Relaxed structures from a DFT study of an N vacancy near the interface of Si3N4 on the polar faces of GaN

They can include metastable forms and reference structures, such as a clean host or a free molecule. Learned potentials proposed many of the starting structures, and made any amorphous part.

A periodic cell (Ga75H21N145Si50, charge +1), relaxed in r2SCAN:
291
Lattice="11.4786 0 0 -0.4415 11.4701 0 -0.2932 -0.2245 23.9293" pbc="T T T"
H 7.196 10.322 0.028
N 10.158 1.226 0.442
N 0.03 6.622 0.55
N 9.182 4.398 0.689
N 1.681 0.432 0.848
N 6.986 1.969 0.797
N 3.834 2.713 0.845
N 0.758 3.559 0.839
N 6.123 4.98 0.761
N 2.161 8.859 0.833
N 10.533 9.633 0.781
N 4.303 11.096 0.796
N 3.051 5.778 0.862
N 8.296 7.353 0.923
N 5.255 8.081 0.89
N 7.407 10.407 1.012
Ga 8.733 2.498 1.244
Ga 10.126 7.838 1.34
Ga 9.223 10.971 1.306
Ga 0.395 1.676 1.36
Ga 5.686 3.175 1.409
Ga 10.947 4.871 1.418
Ga 4.745 6.264 1.408
Ga 1.78 7.032 1.363
Ga 0.833 10.182 1.383
Ga 6.525 0.282 1.456
Ga 3.366 0.903 1.46
Ga 2.577 4.088 1.46
Ga 7.839 5.558 1.452
Ga 6.99 8.616 1.55
Ga 3.91 9.34 1.492
N 0.344 1.751 3.338
N 8.781 2.516 3.266
N 10.955 4.84 3.337
N 10.092 7.853 3.306
N 9.205 10.945 3.291
N 6.521 0.21 3.406
N 3.462 0.959 3.411
N 5.642 3.271 3.37
N 2.56 4.013 3.404
N 7.861 5.556 3.375
N 4.803 6.325 3.381
N 1.683 7.098 3.35
N 3.897 9.372 3.413
N 0.802 10.131 3.363
N 6.987 8.62 3.456
Ga 1.668 0.46 3.978
Ga 10.074 1.248 3.973
Ga 7 2.009 3.957
Ga 3.889 2.749 4.023
Ga 0.792 3.523 3.987
Ga 9.198 4.278 3.975
Ga 6.088 5.041 4.017
Ga 3.015 5.816 3.977
Ga -0.063 6.61 4.003
Ga 8.334 7.342 4.003
Ga 2.11 8.87 4.014
Ga 10.514 9.654 3.961
Ga 7.438 10.434 3.994
Ga 4.332 11.166 4.047
Ga 5.216 8.09 4.051
N 10.067 1.246 5.939
N 6.987 2.006 5.935
N 0.795 3.539 5.945
N 9.198 4.295 5.932
N 3.007 5.822 5.947
N 8.318 7.356 5.947
N 10.504 9.661 5.931
N 1.67 0.477 5.961
N 3.885 2.766 5.978
N 6.094 5.05 5.963
N -0.081 6.598 5.953
N 5.208 8.108 5.989
N 2.114 8.89 5.97
N 7.424 10.427 5.95
N 4.327 11.175 5.993
Ga 6.538 0.228 6.592
Ga 3.44 0.987 6.597
Ga 0.352 1.764 6.583
Ga 8.741 2.516 6.576
Ga 5.655 3.265 6.591
Ga 2.561 4.046 6.598
Ga 10.962 4.81 6.583
Ga 7.862 5.568 6.558
Ga 4.765 6.317 6.604
Ga 1.694 7.097 6.581
Ga 10.077 7.88 6.571
Ga 6.982 8.637 6.568
Ga 3.884 9.389 6.597
Ga 0.788 10.166 6.589
Ga 9.184 10.936 6.57
N 8.734 2.529 8.537
N 10.973 4.825 8.542
N 7.852 5.583 8.499
N 1.696 7.108 8.531
N 10.072 7.899 8.524
N 6.969 8.645 8.519
N 3.88 9.384 8.542
N 9.165 10.947 8.532
N 6.517 0.222 8.567
N 3.446 0.997 8.559
N 0.35 1.782 8.555
N 5.647 3.264 8.55
N 2.56 4.05 8.567
N 4.764 6.314 8.559
N 0.783 10.173 8.589
Ga 9.187 4.335 9.123
Ga -0.071 6.629 9.144
Ga 8.298 7.365 9.119
Ga 1.683 0.522 9.158
Ga 10.061 1.257 9.161
Ga 6.972 2.008 9.178
Ga 3.881 2.782 9.216
Ga 0.812 3.556 9.233
Ga 6.104 5.044 9.166
Ga 2.993 5.831 9.222
Ga 5.209 8.106 9.156
Ga 2.135 8.871 9.165
Ga 10.462 9.68 9.16
Ga 7.406 10.415 9.165
Ga 4.293 11.157 9.187
N 8.306 7.391 11.038
N 1.679 0.522 11.142
N 10.045 1.268 11.106
N 9.192 4.381 11.051
N 6.116 5.007 11.123
N -0.068 6.684 11.071
N 5.205 8.084 11.091
N 7.389 10.416 11.147
N 4.257 11.107 11.144
N 6.98 1.988 11.174
N 3.874 2.782 11.18
N 0.814 3.571 11.24
N 2.972 5.864 11.178
N 2.107 8.899 11.161
N 10.441 9.746 11.203
Ga 0.779 10.198 11.437
Ga 6.458 0.193 11.658
Ga 8.774 2.605 11.674
Ga 10.956 4.913 11.665
Ga 7.848 5.636 11.737
Ga 4.777 6.29 11.741
Ga 10.048 7.902 11.73
Ga 6.964 8.6 11.712
Ga 3.445 0.987 11.842
Ga 0.319 1.767 11.826
Ga 5.644 3.244 11.778
Ga 9.083 11.032 11.811
Ga 2.594 4.097 11.937
Ga 1.653 7.131 11.874
Ga 3.886 9.283 11.856
H 3.575 1.016 13.415
H 0.248 1.493 13.354
N 9.026 2.955 13.518
N 6.094 0.01 13.603
N 10.841 5.254 13.61
N 5.064 6.13 13.62
N 9.951 7.859 13.625
N 6.951 8.322 13.606
N 8.104 5.767 13.652
H 4.932 10.751 13.676
N 2.983 4.314 13.808
N 1.343 7.391 13.775
N 3.975 8.704 13.756
N 9.065 -0.047 13.9
N 5.615 3.137 13.906
H 0.044 4.598 14.021
H 6.592 3.418 14.07
Si 9.201 4.578 14.092
Si 8.362 7.428 14.16
Si 5.404 7.705 14.201
Si -0.239 6.925 14.293
H 0.519 2.636 14.415
Si 4.586 4.7 14.376
H 9.379 10.892 14.389
Si 2.474 8.408 14.642
Si 5.687 1.424 14.71
Si 8.952 1.697 14.654
Si 7.041 11.143 14.671
N 0.622 3.349 15.14
N 7.362 1.359 15.214
Si 2.225 3.898 15.274
N 1.684 0.622 15.429
Si 1.138 10.35 15.358
N 10.841 10.483 15.638
N 9.262 4.242 15.744
N 10.224 1.743 15.821
N 3.425 2.716 15.831
N 4.747 0.467 15.934
N 5.698 7.661 15.912
N 8.47 7.837 15.87
N -0.385 6.794 16.032
N 6.633 10.169 15.962
N 4.719 4.842 16.106
Si 0.023 0.677 16.171
Si 10.69 3.382 16.167
Si 3.088 1.149 16.268
N 2.845 7.955 16.3
H 9.095 5.003 16.392
N 1.969 5.239 16.4
Si 7.051 8.56 16.466
Si 9.803 7.564 16.92
Si 4.561 3.349 16.997
Si 4.433 7.902 16.971
Si 5.314 10.843 16.971
N 1.36 9.998 17.087
H 6.511 2.129 17.151
Si 3.458 5.402 17.225
Si 0.516 5.738 17.159
Si -0.317 10.139 17.323
N -0.368 4.174 17.602
N 4.294 9.56 17.581
N 5.724 2.379 17.747
Si 2.575 9.103 17.735
H 6.834 6.015 17.847
N -0.136 0.277 17.933
N 2.591 1.345 17.893
N 10.302 8.886 17.958
N 9.417 6.395 18.099
N 6.874 0.118 18.201
N 3.499 3.987 18.197
N 4.126 6.663 18.159
N 7.097 8.748 18.174
H 2.092 0.575 18.315
N 0.633 6.726 18.606
H 8.707 2.121 18.768
Si 7.945 5.957 18.81
Si 2.694 2.704 18.931
Si 7.392 10.345 18.907
Si 10.084 3.86 19.037
N 9.674 2.181 19.073
Si 5.904 1.26 19.188
N 8.374 4.391 19.35
Si 10.393 0.66 19.369
Si 10.59 6.483 19.384
N 2.172 8.785 19.436
N 9.005 10.655 19.5
Si 6.524 8.102 19.748
Si 10.126 9.268 19.662
Si 4.308 6.242 19.873
N 4.993 -0.112 19.974
N 1.341 2.993 19.977
Si 1.626 7.219 19.992
N 3.881 2.243 20.069
N 10.955 4.94 20.071
N 5.453 4.864 20.187
N 2.589 5.815 20.303
N 7.519 6.83 20.259
N 9.919 7.74 20.331
N 4.924 7.896 20.323
N 6.665 9.731 20.34
N 6.433 2.441 20.401
N 2.162 0.288 20.511
Si 7.134 4.012 20.456
Si 1.147 4.616 20.625
N -0.01 9.864 20.61
Si 1.738 10.029 20.633
Si 3.792 0.704 20.807
Si 4.918 3.329 20.768
Si 4.8 9.703 20.842
N 11.003 0.916 21.115
Si 1.144 1.566 21.058
H -0.371 10.697 21.098
Si 8.714 7.343 21.484
H 0.179 8.202 21.54
N 0.718 7.336 21.589
N 3.155 9.86 21.726
Si 7.283 10.072 21.938
N 8.38 0.263 22.145
N 7.366 4.288 22.189
N 0.781 4.802 22.33
N 8.227 8.72 22.333
N 4.508 3.619 22.412
N 9.559 5.997 22.367
N 5.551 10.134 22.432
H 7.577 0.807 22.486
N 4.09 0.931 22.479
Si 9.815 1.24 22.488
N 1.677 2.273 22.545
N 10.122 3.012 22.518
H 5.486 6.108 22.559
Si -0.155 6.209 22.663
Si 8.973 4.376 22.844
Si 5.781 4.713 22.941
Si 0.38 3.327 23.046
Si 4.068 10.822 22.981
Si 3.426 2.39 23.056
H 1.929 8.635 23.74
H 10.17 9.392 23.689
H 7.948 7.29 23.842
H 4.997 7.913 23.8

A periodic cell (Ga75H21N145Si50, charge +1), relaxed in r2SCAN:
291
Lattice="11.4786 0 0 -0.4415 11.4701 0 -0.2932 -0.2245 23.9293" pbc="T T T"
H 7.211 10.324 0.026
N 10.161 1.226 0.439
N 0.041 6.629 0.536
N 9.193 4.402 0.683
N 6.988 1.969 0.802
N 3.84 2.706 0.84
N 0.766 3.562 0.835
N 6.13 4.977 0.757
N 2.163 8.861 0.839
N 10.534 9.638 0.788
N 4.301 11.084 0.778
N 1.682 0.434 0.851
N 3.057 5.779 0.869
N 8.302 7.358 0.923
N 5.261 8.08 0.899
N 7.409 10.408 1.013
Ga 8.736 2.5 1.247
Ga 10.133 7.841 1.345
Ga 9.225 10.976 1.316
Ga 0.397 1.68 1.363
Ga 5.689 3.175 1.415
Ga 10.957 4.877 1.417
Ga 4.752 6.263 1.415
Ga 1.784 7.033 1.371
Ga 0.834 10.186 1.392
Ga 6.522 0.28 1.455
Ga 3.37 0.898 1.462
Ga 2.585 4.086 1.464
Ga 7.846 5.562 1.452
Ga 3.913 9.339 1.501
Ga 6.995 8.618 1.561
N 0.342 1.761 3.341
N 8.782 2.526 3.272
N 10.957 4.853 3.34
N 10.093 7.864 3.313
N 9.204 10.956 3.299
N 6.518 0.218 3.41
N 3.462 0.967 3.413
N 5.641 3.283 3.375
N 2.56 4.022 3.412
N 7.861 5.569 3.378
N 4.802 6.337 3.391
N 1.682 7.109 3.358
N 3.896 9.383 3.421
N 0.801 10.141 3.368
N 6.988 8.631 3.468
Ga 1.667 0.471 3.987
Ga 10.075 1.259 3.988
Ga 6.998 2.02 3.963
Ga 3.889 2.756 4.033
Ga 0.79 3.531 3.997
Ga 9.197 4.291 3.982
Ga 6.089 5.053 4.025
Ga 3.012 5.829 3.989
Ga -0.064 6.624 4.019
Ga 8.337 7.353 4.019
Ga 2.107 8.883 4.027
Ga 10.514 9.666 3.974
Ga 7.44 10.447 4.008
Ga 5.215 8.103 4.066
Ga 4.329 11.177 4.063
N 6.98 2.029 5.941
N 9.189 4.316 5.941
N 10.504 9.682 5.939
N 1.664 0.494 5.964
N 10.066 1.261 5.955
N 3.882 2.784 5.989
N 0.785 3.55 5.957
N 6.089 5.074 5.974
N 2.999 5.847 5.964
N -0.086 6.621 5.972
N 8.316 7.378 5.969
N 5.2 8.133 6.007
N 2.107 8.914 5.98
N 7.426 10.448 5.965
N 4.318 11.194 6.01
Ga 6.535 0.249 6.598
Ga 3.422 1.006 6.619
Ga 0.353 1.771 6.614
Ga 8.739 2.533 6.583
Ga 5.65 3.29 6.606
Ga 2.551 4.064 6.6
Ga 10.954 4.828 6.59
Ga 7.855 5.59 6.578
Ga 4.76 6.34 6.615
Ga 1.688 7.131 6.606
Ga 10.077 7.915 6.6
Ga 6.976 8.661 6.585
Ga 3.867 9.41 6.624
Ga 0.783 10.19 6.619
Ga 9.19 10.949 6.602
N 8.727 2.551 8.541
N 10.957 4.846 8.55
N 7.834 5.614 8.529
N 6.956 8.674 8.541
N 6.515 0.253 8.566
N 3.415 1.026 8.578
N 0.353 1.783 8.59
N 5.637 3.31 8.573
N 2.543 4.077 8.566
N 4.75 6.351 8.579
N 1.686 7.16 8.563
N 10.073 7.953 8.556
N 3.852 9.415 8.575
N 0.78 10.206 8.599
N 9.178 10.96 8.564
Ga 9.171 4.351 9.131
Ga -0.088 6.655 9.138
Ga 8.303 7.404 9.129
Ga 10.052 1.278 9.182
Ga 6.962 2.038 9.187
Ga 3.863 2.809 9.216
Ga 0.796 3.565 9.231
Ga 6.082 5.09 9.201
Ga 2.971 5.856 9.203
Ga 5.191 8.147 9.164
Ga 7.409 10.452 9.179
Ga 4.286 11.204 9.174
Ga 1.672 0.506 9.27
Ga 2.093 8.939 9.254
Ga 10.505 9.733 9.273
N 10.024 1.296 11.122
N 9.159 4.399 11.062
N -0.091 6.696 11.068
N 8.314 7.428 11.052
N 5.185 8.136 11.129
N 7.385 10.451 11.15
N 4.242 11.178 11.114
N 1.681 0.52 11.25
N 6.956 2.037 11.161
N 3.86 2.832 11.177
N 0.787 3.586 11.233
N 6.065 5.1 11.21
N 2.942 5.872 11.163
N 2.087 8.957 11.255
N 10.49 9.801 11.306
Ga 6.447 0.225 11.703
Ga 8.743 2.615 11.693
Ga 10.929 4.922 11.651
Ga 7.849 5.678 11.738
Ga 4.696 6.365 11.735
Ga 10.066 7.956 11.731
Ga 6.973 8.648 11.692
Ga 3.453 1.041 11.848
Ga 0.304 1.777 11.838
Ga 5.63 3.286 11.786
Ga 1.627 7.156 11.794
Ga 3.889 9.399 11.799
Ga 2.552 4.102 11.917
Ga 9.079 11.06 11.857
Ga 0.81 10.244 12.055
H 3.785 1.16 13.442
H 0.163 1.542 13.372
N 6.09 0.015 13.531
N 8.953 2.961 13.547
N 10.811 5.203 13.598
N 10.04 7.807 13.63
N 7.016 8.268 13.577
N 8.068 5.778 13.668
N 5.563 3.238 13.848
N 2.896 4.267 13.812
N 4.527 6.376 13.803
N 1.447 7.195 13.76
N 4.055 8.791 13.835
N 9.005 0.004 13.907
H -0.013 4.513 13.998
H 6.531 3.474 14.097
Si 9.157 4.569 14.101
Si 8.443 7.416 14.163
Si -0.185 6.826 14.29
Si 5.542 7.771 14.264
H 4.024 9.681 14.343
H 0.426 2.617 14.421
Si 4.476 4.652 14.396
Si 2.937 7.488 14.507
H 9.305 10.965 14.453
Si 5.569 1.327 14.572
Si 6.949 11.195 14.6
Si 8.834 1.714 14.699
Si 0.83 10.504 14.887
N 0.541 3.33 15.149
N 7.239 1.393 15.26
Si 2.159 3.821 15.289
N 1.555 0.68 15.428
N 10.655 10.575 15.557
N 3.388 2.67 15.82
N 9.214 4.277 15.759
N 4.661 0.395 15.884
N 10.106 1.76 15.894
N 5.825 7.612 15.94
N 8.539 7.863 15.853
N 6.618 10.157 15.895
N -0.358 6.713 16.016
N 4.704 4.801 16.095
Si -0.072 0.709 16.204
Si 3.019 1.094 16.242
Si 10.614 3.382 16.18
N 3.019 7.668 16.209
H 9.058 5.044 16.402
N 1.954 5.157 16.418
Si 7.132 8.601 16.457
N 1.328 9.751 16.555
Si 9.85 7.519 16.9
Si 5.288 10.818 16.901
Si 4.538 3.293 16.979
Si 4.549 7.808 17.014
H 6.441 2.03 17.059
Si -0.271 10.072 17.133
Si 3.457 5.373 17.229
Si 0.503 5.661 17.162
Si 2.536 9.014 17.447
N 4.251 9.493 17.432
N 11.084 4.138 17.612
N 5.701 2.315 17.706
H 6.852 5.967 17.838
N -0.05 0.184 17.913
N 2.573 1.299 17.884
N 10.385 8.853 17.888
N 9.426 6.373 18.086
N 6.855 0.071 18.159
N 3.502 3.947 18.188
N 4.207 6.586 18.18
N 7.12 8.745 18.159
H 1.978 0.587 18.284
H 8.829 2.044 18.568
N 0.636 6.669 18.578
Si 7.96 5.92 18.803
Si 2.696 2.665 18.923
Si 7.399 10.339 18.886
Si 5.907 1.232 19.147
N 9.719 2.12 19.056
Si 10.096 3.814 19.06
N 2.121 8.804 19.228
Si 10.444 0.601 19.36
N 8.394 4.355 19.351
Si 10.597 6.453 19.378
N 9.027 10.621 19.446
Si 10.161 9.25 19.579
Si 6.55 8.091 19.739
N 4.998 -0.134 19.939
Si 4.342 6.211 19.89
Si 1.641 7.222 19.912
N 1.35 2.983 19.973
N 3.886 2.22 20.06
N 10.964 4.915 20.073
N 5.475 4.832 20.195
N 7.535 6.811 20.243
N 2.607 5.822 20.272
N 9.926 7.739 20.286
N 4.944 7.887 20.297
N 6.681 9.725 20.323
N 6.44 2.406 20.373
N 2.165 0.285 20.483
Si 7.15 3.969 20.453
N 0.017 9.845 20.532
Si 1.756 10.025 20.509
Si 1.165 4.611 20.618
Si 3.799 0.677 20.786
Si 4.932 3.295 20.759
Si 4.809 9.693 20.809
N 11.017 0.891 21.111
Si 1.153 1.552 21.056
H -0.349 10.627 21.09
N 0.731 7.332 21.529
Si 8.734 7.341 21.462
H 0.192 8.196 21.482
N 3.156 9.837 21.637
Si 7.287 10.058 21.928
N 8.389 0.248 22.134
N 7.383 4.261 22.183
N 0.805 4.801 22.324
N 9.579 5.996 22.347
N 8.233 8.707 22.316
N 4.526 3.588 22.404
N 5.546 10.112 22.409
H 7.582 0.799 22.451
N 4.084 0.902 22.461
Si 9.824 1.228 22.483
N 1.686 2.263 22.541
N 10.139 3.005 22.508
H 5.499 6.085 22.546
Si -0.132 6.213 22.643
Si 8.989 4.371 22.837
Si 5.794 4.69 22.935
Si 0.395 3.325 23.043
Si 4.061 10.794 22.956
Si 3.435 2.368 23.051
H 1.927 8.638 23.746
H 10.173 9.397 23.695
H 7.954 7.299 23.841
H 5.005 7.914 23.809

A periodic cell (Ga75H21N145Si50, charge +1), relaxed in r2SCAN:
291
Lattice="11.4786 0 0 -0.4415 11.4701 0 -0.2932 -0.2245 23.9293" pbc="T T T"
H 7.185 10.33 0.024
N 10.15 1.23 0.438
N 0.021 6.625 0.547
N 9.174 4.402 0.685
N 1.672 0.436 0.843
N 6.977 1.973 0.791
N 3.826 2.718 0.84
N 0.749 3.563 0.835
N 6.115 4.985 0.755
N 2.152 8.863 0.829
N 10.524 9.637 0.776
N 4.295 11.1 0.793
N 3.042 5.784 0.857
N 8.287 7.358 0.919
N 5.246 8.085 0.885
N 7.398 10.412 1.008
Ga 8.723 2.502 1.24
Ga 10.117 7.842 1.337
Ga 9.214 10.975 1.301
Ga 0.386 1.68 1.356
Ga 5.678 3.18 1.403
Ga 10.938 4.875 1.413
Ga 7.83 5.563 1.448
Ga 4.737 6.268 1.402
Ga 1.771 7.036 1.36
Ga 0.824 10.187 1.378
Ga 6.516 0.287 1.453
Ga 3.357 0.908 1.454
Ga 2.568 4.093 1.454
Ga 6.981 8.62 1.545
Ga 3.901 9.344 1.488
N 0.333 1.757 3.333
N 8.771 2.523 3.26
N 10.945 4.847 3.332
N 1.673 7.104 3.347
N 10.082 7.859 3.303
N 9.195 10.95 3.286
N 6.511 0.217 3.401
N 3.451 0.966 3.404
N 5.633 3.278 3.363
N 2.549 4.021 3.398
N 7.851 5.563 3.371
N 4.793 6.332 3.376
N 3.887 9.378 3.408
N 0.791 10.136 3.357
N 6.977 8.626 3.451
Ga 1.657 0.467 3.971
Ga 10.063 1.254 3.967
Ga 6.99 2.017 3.951
Ga 3.879 2.756 4.014
Ga 0.782 3.53 3.982
Ga 9.188 4.285 3.97
Ga 6.079 5.048 4.012
Ga 3.005 5.823 3.973
Ga -0.074 6.617 4
Ga 8.324 7.348 4
Ga 5.207 8.096 4.047
Ga 2.099 8.877 4.009
Ga 10.503 9.66 3.957
Ga 7.429 10.44 3.988
Ga 4.322 11.173 4.041
N 10.054 1.254 5.932
N 6.975 2.016 5.925
N 0.783 3.547 5.939
N 9.186 4.304 5.927
N 2.996 5.832 5.944
N -0.093 6.606 5.95
N 8.306 7.365 5.945
N 10.492 9.669 5.927
N 7.414 10.434 5.943
N 1.656 0.485 5.953
N 3.874 2.777 5.967
N 6.083 5.061 5.959
N 5.197 8.117 5.986
N 2.102 8.899 5.966
N 4.316 11.184 5.985
Ga 6.529 0.238 6.581
Ga 3.427 0.998 6.583
Ga 0.338 1.772 6.576
Ga 8.729 2.525 6.571
Ga 5.644 3.274 6.584
Ga 2.549 4.053 6.59
Ga 10.949 4.818 6.579
Ga 7.851 5.576 6.556
Ga 4.754 6.326 6.6
Ga 1.682 7.105 6.575
Ga 10.065 7.889 6.568
Ga 6.971 8.647 6.566
Ga 3.873 9.398 6.59
Ga 0.775 10.174 6.583
Ga 9.171 10.945 6.566
N 6.509 0.234 8.547
N 3.429 1.013 8.539
N 0.333 1.792 8.546
N 8.722 2.539 8.528
N 5.634 3.276 8.541
N 10.959 4.835 8.538
N 7.84 5.592 8.498
N 1.683 7.119 8.528
N 10.058 7.909 8.522
N 6.957 8.655 8.519
N 3.868 9.396 8.538
N 9.151 10.957 8.527
N 2.546 4.06 8.558
N 4.752 6.326 8.559
N 0.769 10.182 8.587
Ga 1.67 0.536 9.146
Ga 9.173 4.339 9.122
Ga -0.086 6.637 9.137
Ga 8.285 7.374 9.117
Ga 10.045 1.267 9.16
Ga 6.959 2.017 9.175
Ga 3.869 2.793 9.207
Ga 0.798 3.563 9.225
Ga 6.093 5.051 9.163
Ga 2.979 5.838 9.21
Ga 5.198 8.119 9.15
Ga 2.122 8.883 9.154
Ga 10.444 9.692 9.159
Ga 7.39 10.431 9.17
Ga 4.286 11.184 9.16
N 8.293 7.399 11.039
N 1.662 0.535 11.123
N 10.029 1.277 11.103
N 6.965 2.001 11.149
N 9.178 4.385 11.052
N 6.101 5.024 11.124
N -0.079 6.691 11.068
N 5.186 8.103 11.102
N 7.372 10.427 11.142
N 4.239 11.146 11.1
N 3.861 2.796 11.168
N 0.8 3.578 11.229
N 2.956 5.87 11.169
N 2.101 8.913 11.17
N 10.424 9.756 11.203
Ga 0.761 10.216 11.419
Ga 6.437 0.204 11.713
Ga 8.748 2.605 11.678
Ga 10.942 4.916 11.658
Ga 7.839 5.643 11.734
Ga 4.759 6.298 11.722
Ga 10.037 7.913 11.723
Ga 6.957 8.62 11.71
Ga 3.429 1.001 11.834
Ga 0.302 1.774 11.818
Ga 5.635 3.247 11.774
Ga 3.892 9.358 11.774
Ga 9.059 11.048 11.829
Ga 2.579 4.097 11.928
Ga 1.641 7.136 11.851
H 0.25 1.501 13.346
H 3.508 1.016 13.4
N 8.999 2.947 13.527
N 6.114 0.043 13.559
N 10.831 5.244 13.606
N 4.978 6.156 13.619
N 9.96 7.851 13.621
N 6.958 8.297 13.602
N 8.093 5.765 13.656
N 2.957 4.309 13.801
N 1.352 7.368 13.772
N 3.988 8.788 13.821
N 9.051 -0.041 13.896
N 5.596 3.151 13.88
H 0.029 4.581 14.016
H 6.571 3.423 14.066
Si 9.184 4.566 14.093
Si 8.376 7.421 14.162
Si 5.465 7.654 14.225
H 4.263 9.713 14.191
Si -0.244 6.904 14.29
H 0.503 2.632 14.414
Si 4.561 4.681 14.367
H 9.351 10.903 14.403
Si 5.701 1.367 14.637
Si 6.986 11.159 14.612
Si 8.912 1.692 14.678
Si 2.387 8.389 14.703
N 0.606 3.346 15.139
N 7.345 1.367 15.286
Si 2.209 3.891 15.272
N 1.673 0.617 15.43
Si 1.12 10.356 15.386
N 9.255 4.247 15.747
N 10.834 10.476 15.654
N 10.21 1.741 15.828
N 3.405 2.716 15.827
N 4.728 0.451 15.919
N 5.705 7.652 15.925
N 8.474 7.844 15.867
N 6.62 10.168 15.932
N -0.382 6.795 16.031
N 4.712 4.836 16.095
Si 0.007 0.677 16.177
Si 10.678 3.378 16.168
Si 3.089 1.145 16.261
N 2.839 7.95 16.318
H 9.09 5.009 16.393
N 1.963 5.238 16.399
Si 7.059 8.583 16.461
Si 9.804 7.567 16.921
Si 5.316 10.85 16.95
Si 4.555 3.336 16.984
Si 4.435 7.894 16.984
H 6.474 2.087 17.11
N 1.358 9.996 17.104
Si 3.454 5.39 17.222
Si 0.51 5.731 17.162
Si -0.323 10.141 17.34
N -0.376 4.172 17.603
N 4.297 9.555 17.573
N 5.713 2.362 17.733
H 6.831 6.017 17.841
Si 2.579 9.111 17.755
N -0.144 0.278 17.94
N 2.585 1.342 17.888
N 10.3 8.883 17.966
N 9.414 6.396 18.096
N 6.872 0.112 18.196
N 3.498 3.98 18.192
N 4.124 6.652 18.157
N 7.098 8.753 18.169
H 2.093 0.57 18.314
N 0.63 6.724 18.607
H 8.727 2.115 18.686
Si 7.94 5.958 18.806
Si 2.686 2.701 18.925
Si 7.388 10.346 18.905
Si 10.076 3.858 19.04
N 9.663 2.179 19.077
Si 5.906 1.257 19.174
N 8.368 4.392 19.345
Si 10.384 0.661 19.377
Si 10.585 6.482 19.384
N 2.17 8.784 19.444
N 9 10.653 19.505
Si 6.52 8.103 19.743
Si 10.119 9.267 19.67
Si 4.305 6.238 19.874
N 4.986 -0.11 19.968
N 1.329 2.992 19.969
Si 1.622 7.216 19.995
N 3.861 2.248 20.076
N 10.947 4.939 20.07
N 5.448 4.863 20.183
N 2.585 5.812 20.302
N 7.514 6.832 20.254
N 9.915 7.738 20.333
N 4.919 7.896 20.316
N 6.659 9.731 20.337
N 6.422 2.439 20.391
Si 7.128 4.007 20.449
N 2.156 0.286 20.511
Si 1.14 4.613 20.623
N -0.016 9.863 20.617
Si 1.733 10.03 20.641
Si 3.787 0.707 20.802
Si 4.91 3.329 20.762
Si 4.795 9.707 20.839
N 10.997 0.919 21.114
Si 1.139 1.567 21.054
H -0.375 10.698 21.101
Si 8.706 7.342 21.482
H 0.177 8.202 21.541
N 0.713 7.336 21.589
N 3.151 9.859 21.728
Si 7.278 10.073 21.935
N 8.373 0.265 22.142
N 7.36 4.286 22.183
N 0.775 4.802 22.327
N 8.221 8.721 22.329
N 4.504 3.621 22.407
N 9.552 5.997 22.365
N 5.546 10.137 22.429
H 7.57 0.807 22.484
N 4.085 0.933 22.475
Si 9.807 1.242 22.487
N 1.671 2.275 22.54
N 10.115 3.014 22.515
H 5.484 6.11 22.552
Si -0.162 6.21 22.661
Si 8.965 4.376 22.84
Si 5.776 4.714 22.934
Si 0.373 3.328 23.043
Si 4.063 10.826 22.978
Si 3.421 2.393 23.05
H 1.921 8.638 23.736
H 10.16 9.394 23.684
H 7.94 7.295 23.838
H 4.987 7.917 23.794
